Relaxed structures from a DFT study of InMe2(OiPr) adsorbed on α-cristobalite SiO2(101) with 4.9 single silanols per nm²

They can include metastable forms and reference structures, such as a clean host or a free molecule. Learned potentials proposed many of the starting structures, and made any amorphous part.

A slab (C5H29InO65Si32), relaxed in r2SCAN+rVV10 with the first 40 atoms held:
132
Lattice="12.8567 0 0 -2.0524 12.6918 0 0 0 32" pbc="T T F"
H 7.08 2.814 5
H 3.353 5.987 5
H -0.375 9.16 5
H 8.755 12.333 5
H 1.73 0.184 5.474
H 10.859 3.357 5.474
H 7.132 6.53 5.474
H 3.405 9.703 5.474
O 5.86 1.102 6.332
O 2.133 4.275 6.332
O 11.262 7.448 6.332
O 7.535 10.621 6.332
Si 6.589 2.542 6.355
Si 2.862 5.715 6.355
Si -0.866 8.888 6.355
Si 8.264 12.061 6.355
Si 2.254 0.294 6.843
O 9.267 0.518 6.773
Si 11.383 3.467 6.843
O 5.539 3.691 6.773
Si 7.656 6.64 6.843
O 1.812 6.864 6.773
Si 3.929 9.813 6.843
O 10.941 10.037 6.773
O 0 2.816 6.898
O 9.129 5.989 6.898
O 5.402 9.162 6.898
O 1.675 12.335 6.898
Si 5.232 0.017 7.345
O 2.383 1.84 7.29
Si 1.505 3.19 7.345
O 11.512 5.013 7.29
Si 10.634 6.363 7.345
O 7.785 8.186 7.29
Si 6.907 9.536 7.345
O 4.058 11.358 7.29
O 7.806 2.577 7.414
O 4.078 5.75 7.414
O 0.351 8.923 7.414
O 9.48 12.096 7.414
Si 10.784 11.241 7.849
Si 9.105 1.72 7.857
O 10.408 2.675 7.863
Si 5.375 4.888 7.85
O 6.677 5.847 7.864
Si 1.65 8.064 7.854
O 2.954 9.019 7.864
O -0.774 12.197 7.864
O 5.261 0.69 8.804
O 1.533 3.838 8.82
O 10.65 7.016 8.821
O 6.885 10.147 8.843
O 5.178 4.264 9.325
O 8.927 1.166 9.366
O 1.446 7.496 9.352
O 10.621 10.672 9.356
Si 4.605 0.435 10.248
O 0.065 2.187 10.232
O 9.191 5.35 10.222
O 1.827 11.676 10.217
Si 0.861 3.598 10.26
Si 9.99 6.755 10.263
Si 6.255 9.97 10.32
O 5.458 8.573 10.425
O 3.538 1.603 10.579
O -0.152 4.809 10.592
O 8.964 7.958 10.625
O 5.284 11.206 10.671
Si 9.4 1.39 10.902
Si 5.656 4.496 10.855
Si 1.952 7.685 10.882
Si -1.731 10.906 10.879
O 7.133 3.887 11.098
O 3.407 7.039 11.091
O -0.258 10.317 11.142
O 10.87 0.769 11.152
O 5.782 6.064 11.171
O 9.535 2.959 11.274
O 2.089 9.25 11.266
O -1.657 12.468 11.263
O 5.769 0.519 11.358
Si 12.416 1.152 11.379
O 2.016 3.605 11.392
Si 8.661 4.313 11.36
O 11.148 6.779 11.389
O 7.486 10.008 11.384
Si 1.303 10.655 11.37
Si 4.944 7.419 11.455
Si 3.334 2.728 11.731
Si -0.381 5.923 11.747
Si 8.801 9.138 11.707
O 4.612 3.713 11.816
O 0.883 6.927 11.838
O 10.085 10.098 11.826
Si 5.012 12.344 11.806
O 8.355 0.634 11.872
O -0.199 1.84 12.839
O 8.832 5.039 12.814
O 1.561 11.361 12.816
O 5.18 7.784 12.987
O 2.982 1.998 13.147
H 2.495 11.397 13.088
H 0.715 1.812 13.157
H 9.729 5.039 13.172
O -0.725 5.194 13.162
H 8.361 7.514 13.219
O 8.571 8.459 13.202
O 4.588 11.716 13.221
H 3.361 1.124 13.294
H -0.39 4.299 13.291
H 8.129 11.85 13.339
H 5.346 8.643 13.474
H 5.089 10.986 13.718
C 8.506 11.649 14.341
H 9.595 11.668 14.325
H 3.247 8.742 14.397
O 5.673 9.795 14.513
In 7.77 9.758 15.01
H 3.001 10.409 14.961
H 8.145 12.433 15.007
C 3.379 9.424 15.238
C 4.839 9.508 15.652
H 7.411 7.28 16.002
H 5.142 8.531 16.053
H 2.776 9.058 16.07
H 4.797 11.558 16.307
C 7.969 8.133 16.39
H 9.017 7.854 16.495
C 5.041 10.575 16.717
H 6.074 10.6 17.079
H 7.574 8.389 17.373
H 4.4 10.391 17.582

A slab (C5H29InO65Si32), relaxed in r2SCAN+rVV10 with the first 40 atoms held:
132
Lattice="12.8567 0 0 -2.0524 12.6918 0 0 0 32" pbc="T T F"
H 7.08 2.814 5
H 3.353 5.987 5
H -0.375 9.16 5
H 8.755 12.333 5
H 1.73 0.184 5.474
H 10.859 3.357 5.474
H 7.132 6.53 5.474
H 3.405 9.703 5.474
O 5.86 1.102 6.332
O 2.133 4.275 6.332
O 11.262 7.448 6.332
O 7.535 10.621 6.332
Si 6.589 2.542 6.355
Si 2.862 5.715 6.355
Si -0.866 8.888 6.355
Si 8.264 12.061 6.355
Si 2.254 0.294 6.843
O 9.267 0.518 6.773
Si 11.383 3.467 6.843
O 5.539 3.691 6.773
Si 7.656 6.64 6.843
O 1.812 6.864 6.773
Si 3.929 9.813 6.843
O 10.941 10.037 6.773
O 0 2.816 6.898
O 9.129 5.989 6.898
O 5.402 9.162 6.898
O 1.675 12.335 6.898
Si 5.232 0.017 7.345
O 2.383 1.84 7.29
Si 1.505 3.19 7.345
O 11.512 5.013 7.29
Si 10.634 6.363 7.345
O 7.785 8.186 7.29
Si 6.907 9.536 7.345
O 4.058 11.358 7.29
O 7.806 2.577 7.414
O 4.078 5.75 7.414
O 0.351 8.923 7.414
O 9.48 12.096 7.414
Si 1.654 8.067 7.849
Si 9.106 1.721 7.852
O 10.41 2.672 7.865
Si 5.373 4.891 7.853
O 6.68 5.842 7.864
O 2.953 9.025 7.861
Si 10.78 11.237 7.851
O -0.777 12.195 7.864
O 5.262 0.664 8.82
O 1.5 3.826 8.827
O 10.661 6.966 8.843
O 6.933 10.18 8.823
O 5.134 4.321 9.345
O 1.485 7.495 9.345
O 10.588 10.657 9.348
O 8.925 1.155 9.356
Si 4.565 0.416 10.246
O 5.517 8.476 10.229
O 1.699 11.709 10.198
O 0.033 2.218 10.294
Si 0.837 3.636 10.281
O 9.183 5.329 10.282
Si 10.001 6.726 10.297
Si 6.268 9.909 10.262
O 3.557 1.631 10.576
O -0.148 4.857 10.624
O 8.997 7.963 10.598
O 5.225 11.097 10.599
Si 9.354 1.356 10.903
Si 5.645 4.496 10.872
Si 1.957 7.737 10.876
Si 11.058 10.868 10.882
O 7.111 3.854 11.027
O 3.423 7.119 11.141
O -0.325 10.273 11.143
O 10.829 0.743 11.184
O 2.085 9.312 11.22
O -1.694 12.447 11.233
O 9.477 2.905 11.329
O 5.778 6.055 11.277
O 5.71 0.394 11.389
Si 12.377 1.12 11.358
O 2.016 3.619 11.386
Si 8.625 4.287 11.404
O 11.136 6.746 11.448
Si 4.979 7.453 11.377
O 7.429 9.946 11.389
Si 1.223 10.666 11.351
Si 3.322 2.74 11.734
Si 8.75 9.077 11.744
Si 4.982 12.225 11.736
O 8.295 0.543 11.813
O 4.608 3.712 11.843
Si -0.345 5.957 11.821
O 0.887 7.007 11.822
O 10.007 10.097 11.84
O 5.223 8.153 12.831
O 1.453 11.366 12.808
O -0.233 1.747 12.876
O 8.74 4.962 12.857
H 0.696 1.962 13.08
O 2.927 1.987 13.129
H 2.357 11.317 13.149
H 6.132 8.107 13.161
O 8.404 8.352 13.161
O 4.646 11.508 13.16
H 3.267 1.094 13.261
O -0.381 5.288 13.268
H 8.781 7.476 13.313
H 5.004 10.625 13.304
H 9.391 4.571 13.52
H 11.675 4.832 13.665
H 8.075 12.615 13.961
H 8.933 1.187 14.312
O 10.544 4.1 14.513
H 10.57 6.738 14.641
C 9.843 0.704 14.666
In 11.401 2.15 14.864
H 8.939 6.229 15.154
H 0.812 3.503 15.369
C 9.993 6.27 15.441
H 9.648 0.246 15.636
C 10.516 4.871 15.725
H 1.078 1.804 15.813
C 0.376 2.635 15.866
H 11.546 4.961 16.1
H 10.079 6.896 16.331
H 8.652 4.016 16.387
C 9.663 4.169 16.772
H 0.205 2.879 16.915
H 10.074 3.191 17.045
H 9.602 4.759 17.689

A slab (C5H29InO65Si32), relaxed in r2SCAN+rVV10 with the first 40 atoms held:
132
Lattice="12.8567 0 0 -2.0524 12.6918 0 0 0 32" pbc="T T F"
H 7.08 2.814 5
H 3.353 5.987 5
H -0.375 9.16 5
H 8.755 12.333 5
H 1.73 0.184 5.474
H 10.859 3.357 5.474
H 7.132 6.53 5.474
H 3.405 9.703 5.474
O 5.86 1.102 6.332
O 2.133 4.275 6.332
O 11.262 7.448 6.332
O 7.535 10.621 6.332
Si 6.589 2.542 6.355
Si 2.862 5.715 6.355
Si -0.866 8.888 6.355
Si 8.264 12.061 6.355
Si 2.254 0.294 6.843
O 9.267 0.518 6.773
Si 11.383 3.467 6.843
O 5.539 3.691 6.773
Si 7.656 6.64 6.843
O 1.812 6.864 6.773
Si 3.929 9.813 6.843
O 10.941 10.037 6.773
O 0 2.816 6.898
O 9.129 5.989 6.898
O 5.402 9.162 6.898
O 1.675 12.335 6.898
Si 5.232 0.017 7.345
O 2.383 1.84 7.29
Si 1.505 3.19 7.345
O 11.512 5.013 7.29
Si 10.634 6.363 7.345
O 7.785 8.186 7.29
Si 6.907 9.536 7.345
O 4.058 11.358 7.29
O 7.806 2.577 7.414
O 4.078 5.75 7.414
O 0.351 8.923 7.414
O 9.48 12.096 7.414
Si 9.102 1.72 7.833
O 10.407 2.67 7.87
Si 5.377 4.893 7.851
O 6.681 5.847 7.862
Si 1.652 8.064 7.855
O 2.953 9.023 7.862
Si 10.778 11.237 7.854
O -0.773 12.189 7.864
O 5.257 0.644 8.835
O 1.518 3.822 8.828
O 10.673 6.992 8.829
O 6.956 10.187 8.821
O 8.864 1.106 9.312
O 5.192 4.322 9.349
O 1.485 7.491 9.355
O 10.564 10.678 9.354
O 5.529 8.516 10.235
Si 4.633 0.43 10.306
O 0.128 2.156 10.298
Si 0.899 3.581 10.299
O 9.232 5.359 10.29
Si 10.05 6.755 10.294
Si 6.32 9.923 10.272
O 1.805 11.706 10.336
O -0.129 4.778 10.646
O 9.039 7.971 10.627
O 5.314 11.141 10.629
O 3.646 1.647 10.667
Si 9.451 1.333 10.787
Si 5.726 4.526 10.866
Si 1.985 7.703 10.884
Si 11.096 10.868 10.875
O 10.896 0.665 10.972
O 7.192 3.877 11.047
O -0.297 10.214 11.023
O 3.467 7.096 11.104
O 9.581 2.884 11.185
O 5.862 6.094 11.241
O 2.097 9.27 11.261
O -1.627 12.424 11.282
O 5.836 0.437 11.403
Si 12.415 1.091 11.383
O 2.093 3.619 11.383
Si 8.731 4.259 11.368
O 11.217 6.766 11.406
Si 5.011 7.462 11.362
O 7.478 9.946 11.4
Si 1.219 10.62 11.393
O 8.43 0.605 11.849
Si 3.416 2.791 11.802
Si -0.31 5.915 11.796
O 0.954 6.92 11.843
Si 8.802 9.09 11.77
Si 5.096 12.268 11.758
O 4.702 3.77 11.856
O 10.064 10.094 11.857
O 5.231 8.149 12.827
O 12.53 1.686 12.873
O 8.985 4.799 12.867
O 1.243 11.213 12.899
H 6.129 8.089 13.179
O 8.443 8.386 13.194
O 4.923 11.621 13.238
H 2.029 11.657 13.226
O 3.238 2.144 13.274
H 11.79 2.182 13.316
O -0.457 5.256 13.262
H 5.03 10.666 13.319
H 9.524 4.173 13.426
H 11.77 4.528 13.377
H 8.929 7.589 13.432
H 2.347 1.865 13.508
H 6.85 2.636 13.5
H 8.594 11.97 13.479
O 10.506 2.961 14.119
In 9.05 1.285 14.236
C 7.194 2.298 14.478
C 8.279 12.293 14.471
H 6.444 1.632 14.903
H 7.754 11.474 14.961
H 9.163 12.563 15.047
H 7.321 3.168 15.121
H 0.017 3.684 15.245
H 10.891 5.352 15.36
H -0.293 1.967 15.547
C 10.787 3.204 15.511
H 9.264 4.733 15.695
C 12.26 2.98 15.812
C 10.325 4.597 15.91
H 10.215 2.481 16.134
H -0.399 3.133 16.875
H 10.484 4.762 16.977

A slab (C5H29InO65Si32), relaxed in r2SCAN+rVV10 with the first 40 atoms held:
132
Lattice="12.8567 0 0 -2.0524 12.6918 0 0 0 32" pbc="T T F"
H 7.08 2.814 5
H 3.353 5.987 5
H -0.375 9.16 5
H 8.755 12.333 5
H 1.73 0.184 5.474
H 10.859 3.357 5.474
H 7.132 6.53 5.474
H 3.405 9.703 5.474
O 5.86 1.102 6.332
O 2.133 4.275 6.332
O 11.262 7.448 6.332
O 7.535 10.621 6.332
Si 6.589 2.542 6.355
Si 2.862 5.715 6.355
Si -0.866 8.888 6.355
Si 8.264 12.061 6.355
Si 2.254 0.294 6.843
O 9.267 0.518 6.773
Si 11.383 3.467 6.843
O 5.539 3.691 6.773
Si 7.656 6.64 6.843
O 1.812 6.864 6.773
Si 3.929 9.813 6.843
O 10.941 10.037 6.773
O 0 2.816 6.898
O 9.129 5.989 6.898
O 5.402 9.162 6.898
O 1.675 12.335 6.898
Si 5.232 0.017 7.345
O 2.383 1.84 7.29
Si 1.505 3.19 7.345
O 11.512 5.013 7.29
Si 10.634 6.363 7.345
O 7.785 8.186 7.29
Si 6.907 9.536 7.345
O 4.058 11.358 7.29
O 7.806 2.577 7.414
O 4.078 5.75 7.414
O 0.351 8.923 7.414
O 9.48 12.096 7.414
Si 5.372 4.893 7.847
Si 1.646 8.064 7.846
Si 9.104 1.724 7.862
O 10.413 2.668 7.863
O 6.68 5.844 7.866
O 2.954 9.015 7.865
Si 10.78 11.239 7.855
O -0.772 12.19 7.866
O 5.241 0.641 8.835
O 1.55 3.815 8.826
O 10.723 6.989 8.823
O 6.954 10.134 8.848
O 5.125 4.333 9.339
O 1.412 7.475 9.328
O 8.897 1.224 9.388
O 10.577 10.688 9.364
O 9.285 5.254 10.178
Si 10.051 6.675 10.245
Si 4.615 0.386 10.3
O 0.13 2.127 10.262
Si 0.909 3.55 10.276
O 5.469 8.495 10.272
Si 6.31 9.877 10.301
O 1.807 11.644 10.294
O 8.998 7.876 10.527
O -0.125 4.743 10.605
O 3.593 1.576 10.674
O 5.344 11.111 10.661
Si 1.925 7.644 10.849
Si 9.391 1.399 10.926
O 7.147 3.882 10.948
Si 5.668 4.504 10.851
Si 11.079 10.855 10.896
O 3.394 6.986 10.998
O 10.867 0.773 11.086
O -0.303 10.24 11.086
O 5.785 6.063 11.286
Si 4.908 7.416 11.335
O 2.067 9.201 11.253
O 5.806 0.397 11.394
Si 12.411 1.12 11.4
O 9.488 2.941 11.425
O 2.07 3.568 11.396
Si 8.643 4.325 11.356
O 11.171 6.699 11.41
O 7.469 9.791 11.439
Si 1.244 10.587 11.391
O -1.718 12.398 11.362
Si 8.83 8.967 11.7
Si 3.394 2.729 11.805
O 4.673 3.716 11.843
Si -0.348 5.84 11.779
O 0.909 6.862 11.825
O 10.059 9.997 11.833
Si 5.071 12.245 11.787
O 8.377 0.569 11.876
O 8.605 5.204 12.712
O 5.052 8.153 12.789
O -0.185 1.759 12.872
H 8.439 7.168 12.936
O 1.368 11.197 12.886
H -0.346 2.702 13.011
O 8.749 8.084 13.103
O -0.555 5.065 13.174
H -0.82 8.573 13.211
H 2.244 11.451 13.2
O 4.75 11.527 13.211
O 3.237 2.112 13.29
H 5.047 10.616 13.307
H 2.409 1.66 13.479
H 9.29 5.255 13.459
H 4.83 7.636 13.567
H 11.516 5.359 13.732
H 10.335 3.095 14.174
C -0.798 8.524 14.298
O 10.238 5.693 14.61
H -0.02 7.823 14.603
H -0.566 9.514 14.687
H 8.792 3.418 14.977
In 10.159 7.831 14.987
C 9.873 3.365 15.125
C 10.408 4.694 15.632
H 10.085 2.569 15.84
H 11.489 4.588 15.813
H 7.74 7.547 16.144
H 8.154 9.271 16.084
C 8.534 8.275 16.311
H 8.67 5.247 16.785
C 9.742 5.101 16.933
H 10.165 6.026 17.332
H 8.834 8.238 17.357
H 9.882 4.324 17.688

A slab (C5H29InO65Si32), relaxed in r2SCAN+rVV10 with the first 40 atoms held:
132
Lattice="12.8567 0 0 -2.0524 12.6918 0 0 0 32" pbc="T T F"
H 7.08 2.814 5
H 3.353 5.987 5
H -0.375 9.16 5
H 8.755 12.333 5
H 1.73 0.184 5.474
H 10.859 3.357 5.474
H 7.132 6.53 5.474
H 3.405 9.703 5.474
O 5.86 1.102 6.332
O 2.133 4.275 6.332
O 11.262 7.448 6.332
O 7.535 10.621 6.332
Si 6.589 2.542 6.355
Si 2.862 5.715 6.355
Si -0.866 8.888 6.355
Si 8.264 12.061 6.355
Si 2.254 0.294 6.843
O 9.267 0.518 6.773
Si 11.383 3.467 6.843
O 5.539 3.691 6.773
Si 7.656 6.64 6.843
O 1.812 6.864 6.773
Si 3.929 9.813 6.843
O 10.941 10.037 6.773
O 0 2.816 6.898
O 9.129 5.989 6.898
O 5.402 9.162 6.898
O 1.675 12.335 6.898
Si 5.232 0.017 7.345
O 2.383 1.84 7.29
Si 1.505 3.19 7.345
O 11.512 5.013 7.29
Si 10.634 6.363 7.345
O 7.785 8.186 7.29
Si 6.907 9.536 7.345
O 4.058 11.358 7.29
O 7.806 2.577 7.414
O 4.078 5.75 7.414
O 0.351 8.923 7.414
O 9.48 12.096 7.414
Si 9.105 1.72 7.856
O 10.411 2.671 7.862
Si 5.375 4.892 7.85
O 6.678 5.846 7.864
Si 1.651 8.064 7.855
O 2.953 9.021 7.865
Si 10.78 11.239 7.854
O -0.773 12.193 7.864
O 5.256 0.654 8.825
O 1.555 3.829 8.821
O 10.643 7.008 8.829
O 6.913 10.176 8.822
O 5.145 4.318 9.341
O 8.915 1.158 9.359
O 1.471 7.493 9.359
O 10.592 10.683 9.362
O 0.091 2.142 10.205
Si 0.873 3.561 10.247
O 9.196 5.318 10.195
O 1.766 11.659 10.236
Si 4.587 0.395 10.263
Si 9.973 6.731 10.274
O 5.481 8.494 10.257
Si 6.248 9.922 10.263
O 3.552 1.589 10.6
O -0.157 4.761 10.563
O 5.226 11.125 10.606
O 8.977 7.948 10.657
Si 9.378 1.38 10.898
Si 5.663 4.493 10.865
Si 1.938 7.683 10.9
Si 11.062 10.881 10.9
O 7.128 3.866 11.041
O 10.855 0.768 11.139
O -0.319 10.281 11.147
O 3.412 7.087 11.16
O 9.494 2.933 11.302
O 5.775 6.054 11.278
O 2.035 9.244 11.3
O -1.688 12.444 11.305
O 5.741 0.427 11.396
Si 12.401 1.139 11.363
O 2.017 3.584 11.392
Si 8.654 4.327 11.387
O 11.155 6.732 11.392
Si 4.967 7.447 11.393
O 7.422 9.961 11.371
Si 1.231 10.64 11.384
Si 3.34 2.717 11.744
Si -0.38 5.87 11.716
Si 5.013 12.258 11.747
O 8.336 0.56 11.833
O 4.615 3.707 11.828
O 0.884 6.872 11.831
Si 8.733 9.104 11.767
O 10.022 10.081 11.845
O -0.22 1.888 12.803
O 8.815 5.069 12.773
O 1.463 11.347 12.838
O 5.207 8.117 12.859
H -0.422 4.125 13.111
O -0.654 5.066 13.127
H 0.679 1.818 13.156
O 2.998 1.995 13.166
H 6.116 8.084 13.195
O 8.316 8.488 13.21
H 2.37 11.307 13.171
O 4.663 11.545 13.171
H 3.323 1.095 13.285
H 5.072 10.692 13.352
H 8.944 7.951 13.705
H 7.603 5.645 14.004
H 10.958 7.737 14.007
H 5.163 5.219 14.143
H 10.732 2.598 14.499
In 10.013 5.199 14.519
C 10.676 7.207 14.92
O 7.653 5.759 14.976
C 10.184 3.188 15.234
H 6.952 3.82 15.156
C 5.311 5.203 15.225
H 9.187 2.761 15.344
H 11.576 7.135 15.532
H 9.943 7.791 15.479
H 4.605 4.484 15.645
C 6.734 4.813 15.572
H 5.082 6.194 15.62
H 10.702 3.132 16.19
C 7.009 4.815 17.058
H 8.041 4.528 17.264
H 6.836 5.812 17.469
H 6.35 4.111 17.567

A slab (C5H29InO65Si32), relaxed in r2SCAN+rVV10 with the first 40 atoms held:
132
Lattice="12.8567 0 0 -2.0524 12.6918 0 0 0 32" pbc="T T F"
H 7.08 2.814 5
H 3.353 5.987 5
H -0.375 9.16 5
H 8.755 12.333 5
H 1.73 0.184 5.474
H 10.859 3.357 5.474
H 7.132 6.53 5.474
H 3.405 9.703 5.474
O 5.86 1.102 6.332
O 2.133 4.275 6.332
O 11.262 7.448 6.332
O 7.535 10.621 6.332
Si 6.589 2.542 6.355
Si 2.862 5.715 6.355
Si -0.866 8.888 6.355
Si 8.264 12.061 6.355
Si 2.254 0.294 6.843
O 9.267 0.518 6.773
Si 11.383 3.467 6.843
O 5.539 3.691 6.773
Si 7.656 6.64 6.843
O 1.812 6.864 6.773
Si 3.929 9.813 6.843
O 10.941 10.037 6.773
O 0 2.816 6.898
O 9.129 5.989 6.898
O 5.402 9.162 6.898
O 1.675 12.335 6.898
Si 5.232 0.017 7.345
O 2.383 1.84 7.29
Si 1.505 3.19 7.345
O 11.512 5.013 7.29
Si 10.634 6.363 7.345
O 7.785 8.186 7.29
Si 6.907 9.536 7.345
O 4.058 11.358 7.29
O 7.806 2.577 7.414
O 4.078 5.75 7.414
O 0.351 8.923 7.414
O 9.48 12.096 7.414
Si 9.1 1.717 7.85
Si 5.38 4.893 7.85
O 10.406 2.67 7.866
O 6.68 5.85 7.864
Si 1.652 8.067 7.852
O 2.954 9.021 7.863
Si 10.778 11.239 7.857
O -0.772 12.189 7.863
O 5.254 0.66 8.825
O 1.52 3.818 8.832
O 10.665 6.993 8.83
O 6.941 10.176 8.823
O 8.842 1.135 9.332
O 5.206 4.321 9.352
O 1.476 7.503 9.357
O 10.585 10.675 9.359
O 9.248 5.295 10.247
O 5.493 8.492 10.223
O 1.773 11.664 10.234
Si 4.608 0.389 10.271
O 0.105 2.131 10.26
Si 0.865 3.551 10.284
Si 10.011 6.724 10.275
Si 6.274 9.911 10.26
O 3.58 1.581 10.641
O -0.136 4.771 10.638
O 8.977 7.919 10.617
O 5.244 11.103 10.604
Si 9.4 1.293 10.844
O 10.862 0.644 10.945
Si 5.704 4.528 10.879
Si 1.951 7.706 10.892
Si 11.057 10.88 10.898
O 7.169 3.911 11.129
O 3.425 7.097 11.146
O -0.321 10.261 11.116
O 9.529 2.852 11.254
O 5.807 6.09 11.273
O 2.057 9.266 11.296
O -1.688 12.425 11.328
O 5.774 0.411 11.39
Si 12.356 1.117 11.402
O 2.062 3.6 11.384
Si 8.728 4.244 11.374
O 11.165 6.75 11.408
Si 4.974 7.468 11.372
O 7.43 9.919 11.392
Si 1.218 10.644 11.372
Si 3.387 2.75 11.735
Si 8.754 9.058 11.747
O 8.371 0.516 11.834
O 4.651 3.747 11.829
Si -0.361 5.904 11.774
O 0.91 6.909 11.837
O 10.023 10.051 11.836
Si 5.036 12.23 11.75
O 12.415 1.824 12.805
O 8.96 4.907 12.847
O 5.206 8.162 12.833
O 1.406 11.362 12.829
O 3.159 2.098 13.226
H 9.858 4.828 13.198
O -0.662 5.239 13.222
H 6.12 8.139 13.151
O 8.397 8.345 13.173
H 2.31 11.37 13.172
O 4.69 11.506 13.17
H 3.055 1.138 13.263
H 8.786 7.479 13.335
H 4.996 10.599 13.279
H -0.062 4.532 13.523
H 2.195 5.829 13.901
H 1.852 3.017 14.006
H 3.549 4.749 14.294
H -0.867 12.272 14.427
O 1.141 3.478 14.508
C 2.71 5.312 14.711
In 12.469 1.725 14.866
H 9.963 2.699 14.879
C 0.977 0.137 15.341
H 3.119 6.063 15.389
C 10.805 2.892 15.544
H 11.068 3.949 15.473
C 1.768 4.391 15.459
H 1.911 0.553 15.723
H 0.928 4.961 15.864
H 3.257 2.994 16.143
H -1.477 12.144 16.086
H 10.508 2.667 16.567
C 2.451 3.604 16.559
H 1.746 2.949 17.073
H 2.883 4.284 17.295

A slab (C5H29InO65Si32), relaxed in r2SCAN+rVV10 with the first 40 atoms held:
132
Lattice="12.8567 0 0 -2.0524 12.6918 0 0 0 32" pbc="T T F"
H 7.08 2.814 5
H 3.353 5.987 5
H -0.375 9.16 5
H 8.755 12.333 5
H 1.73 0.184 5.474
H 10.859 3.357 5.474
H 7.132 6.53 5.474
H 3.405 9.703 5.474
O 5.86 1.102 6.332
O 2.133 4.275 6.332
O 11.262 7.448 6.332
O 7.535 10.621 6.332
Si 6.589 2.542 6.355
Si 2.862 5.715 6.355
Si -0.866 8.888 6.355
Si 8.264 12.061 6.355
Si 2.254 0.294 6.843
O 9.267 0.518 6.773
Si 11.383 3.467 6.843
O 5.539 3.691 6.773
Si 7.656 6.64 6.843
O 1.812 6.864 6.773
Si 3.929 9.813 6.843
O 10.941 10.037 6.773
O 0 2.816 6.898
O 9.129 5.989 6.898
O 5.402 9.162 6.898
O 1.675 12.335 6.898
Si 5.232 0.017 7.345
O 2.383 1.84 7.29
Si 1.505 3.19 7.345
O 11.512 5.013 7.29
Si 10.634 6.363 7.345
O 7.785 8.186 7.29
Si 6.907 9.536 7.345
O 4.058 11.358 7.29
O 7.806 2.577 7.414
O 4.078 5.75 7.414
O 0.351 8.923 7.414
O 9.48 12.096 7.414
Si 9.099 1.717 7.849
Si 5.378 4.893 7.849
O 10.406 2.669 7.866
O 6.68 5.849 7.864
Si 1.65 8.064 7.858
O 2.954 9.018 7.864
Si 10.779 11.243 7.863
O -0.768 12.188 7.861
O 5.261 0.652 8.825
O 1.572 3.815 8.825
O 10.654 6.987 8.834
O 6.929 10.169 8.827
O 8.836 1.142 9.333
O 5.19 4.321 9.349
O 1.454 7.512 9.369
O 10.585 10.734 9.387
O 0.072 2.131 10.176
Si 0.862 3.536 10.243
O 5.451 8.504 10.231
O 1.77 11.648 10.232
Si 4.59 0.384 10.259
O 9.179 5.33 10.251
Si 9.991 6.733 10.279
Si 6.247 9.916 10.26
O -0.146 4.768 10.522
O 3.555 1.578 10.592
O 8.999 7.96 10.624
O 5.228 11.122 10.595
Si 9.361 1.325 10.853
Si 5.651 4.532 10.886
Si 1.895 7.691 10.919
Si 11.022 10.958 10.938
O 10.828 0.693 10.989
O 9.483 2.888 11.248
O 7.116 3.921 11.152
O 3.38 7.114 11.171
O -0.359 10.347 11.181
O 5.753 6.095 11.276
O 1.968 9.249 11.345
O 5.743 0.421 11.392
Si 12.322 1.206 11.387
O 2.004 3.542 11.399
Si 8.67 4.274 11.38
O 11.148 6.706 11.411
Si 4.932 7.48 11.382
O 7.398 9.922 11.396
Si 1.198 10.666 11.398
O -1.74 12.501 11.396
Si 3.35 2.712 11.726
Si -0.385 5.823 11.725
Si 5.008 12.243 11.746
O 8.333 0.541 11.837
O 4.587 3.745 11.816
O 0.865 6.85 11.846
Si 8.738 9.089 11.756
O 9.979 10.117 11.854
O 12.386 2.056 12.73
O 5.177 8.176 12.84
O 1.45 11.416 12.833
O 8.908 4.936 12.853
H -0.553 4.001 12.978
O -0.658 4.971 13.086
H 3.221 0.999 13.16
O 3.184 1.966 13.178
H 9.805 4.848 13.203
H 6.089 8.146 13.16
O 8.392 8.369 13.179
H 2.36 11.385 13.16
O 4.657 11.509 13.16
H 8.775 7.5 13.338
H 4.982 10.61 13.28
H 2.26 4.875 13.649
H -0.767 12.198 14.272
H 2.1 2.537 14.412
H 10.47 11.509 14.418
C 2.54 4.861 14.703
In 12.392 1.505 14.775
H 3.527 4.403 14.809
C -1.689 12.224 14.854
H 2.611 5.897 15.038
O 1.416 2.737 15.087
H 9.942 2.552 15.253
H 11.149 3.846 15.314
H 0.527 4.566 15.358
C 1.511 4.123 15.532
C 10.93 2.824 15.626
H -1.472 11.924 15.879
H 10.914 2.781 16.714
C 1.824 4.118 17.012
H 2.806 3.679 17.194
H 1.819 5.137 17.402
H 1.079 3.539 17.561

The free adsorbate (C5H13InO), relaxed in r2SCAN+rVV10:
20
C5H13InO
In 1.591 0.137 -0.459
C 2.008 -1.526 0.838
H 1.528 -1.358 1.802
H 1.585 -2.431 0.399
H 3.077 -1.669 0.986
C 2.559 1.578 -1.709
H 1.785 2.155 -2.212
H 3.192 1.09 -2.449
H 3.179 2.246 -1.112
C -2.636 -0.344 -0.613
C -1.333 -0.255 0.166
C -1.536 0.434 1.51
O -0.394 0.458 -0.61
H -3.014 0.662 -0.811
H -2.47 -0.839 -1.571
H -3.395 -0.9 -0.058
H -0.98 -1.284 0.362
H -1.877 1.459 1.348
H -0.596 0.474 2.068
H -2.274 -0.088 2.124
